Relaxed surfaces of PbPt2O6 (P-31m)

Miller indices refer to the conventional cell with roughly a = 5.3 Å, c = 4.9 Å. A slab's termination, or an adsorbate's site, needn't be the most stable one. Unless it was free, the lattice is the bulk crystal's, which may come from another functional.

A (0001) slab (36 O, 6 Pb and 12 Pt atoms), relaxed in r2SCAN:
54
Lattice="5.263 0 0 0 9.1158 0 0 0 28.2355" pbc="T T F"
Pb 0.009 0 7.33
O 1.984 0 8.423
O 4.278 1.698 8.413
O 1.607 2.779 8.429
O 4.619 4.558 8.448
O 1.607 6.336 8.429
O 4.278 7.418 8.413
Pt 2.626 1.537 9.515
Pt 0.005 3.058 9.483
Pt 0.005 6.058 9.483
Pt 2.626 7.579 9.515
O 3.429 0 10.551
O 0.923 1.603 10.559
O 3.583 2.912 10.58
O 0.721 4.558 10.58
O 3.583 6.204 10.58
O 0.923 7.513 10.559
Pb 0.002 0 11.823
Pb 2.631 4.558 11.818
O 1.914 0 13.032
O 4.315 1.649 13.045
O 1.676 2.909 13.048
O 1.676 6.206 13.048
O 4.315 7.467 13.045
O 4.528 4.558 13.057
Pt 2.632 1.519 14.114
Pt 0 3.039 14.121
Pt 0 6.077 14.121
Pt 2.632 7.597 14.114
O 3.366 0 15.178
O 0.956 1.648 15.188
O 3.579 2.909 15.191
O 0.718 4.558 15.203
O 3.579 6.207 15.191
O 0.956 7.467 15.188
Pb 0 0 16.417
Pb 2.63 4.558 16.413
O 1.911 0 17.655
O 4.312 1.646 17.656
O 1.708 2.955 17.677
O 4.466 4.558 17.684
O 1.708 6.161 17.677
O 4.312 7.47 17.656
Pt 0.005 3.021 18.72
Pt 0.005 6.095 18.72
Pt 2.626 1.5 18.752
Pt 2.626 7.616 18.752
O 3.276 0 19.788
O 1.024 1.779 19.807
O 3.617 2.86 19.823
O 0.648 4.558 19.813
O 3.617 6.255 19.823
O 1.024 7.337 19.807
Pb 2.622 4.558 20.906

A (0001) slab (18 O, 3 Pb and 6 Pt atoms), relaxed in r2SCAN with the first 9 atoms held:
27
Lattice="5.263 0 0 -2.6315 4.5579 0 0 0 27.0053" pbc="T T F"
O 1.907 0 11.815
O -0.953 1.651 11.815
O 1.678 2.907 11.815
Pt 2.632 1.519 12.887
Pt 0 3.039 12.887
O 3.356 0 13.96
O 0.953 1.651 13.96
O -1.678 2.907 13.96
Pb 0 0 15.19
O 2.002 0 7.253
O -1.001 1.734 7.253
O 1.63 2.824 7.253
Pt 2.632 1.519 8.264
Pt 0 3.039 8.264
O 3.361 0 9.361
O 0.951 1.647 9.361
O -1.681 2.911 9.361
Pb 0 0 10.57
O 1.864 0 16.462
O -0.932 1.614 16.462
O 1.7 2.944 16.462
Pt 2.632 1.519 17.514
Pt 0 3.039 17.514
O 3.305 0 18.635
O 0.979 1.696 18.635
O -1.652 2.862 18.635
Pb 0 0 19.706
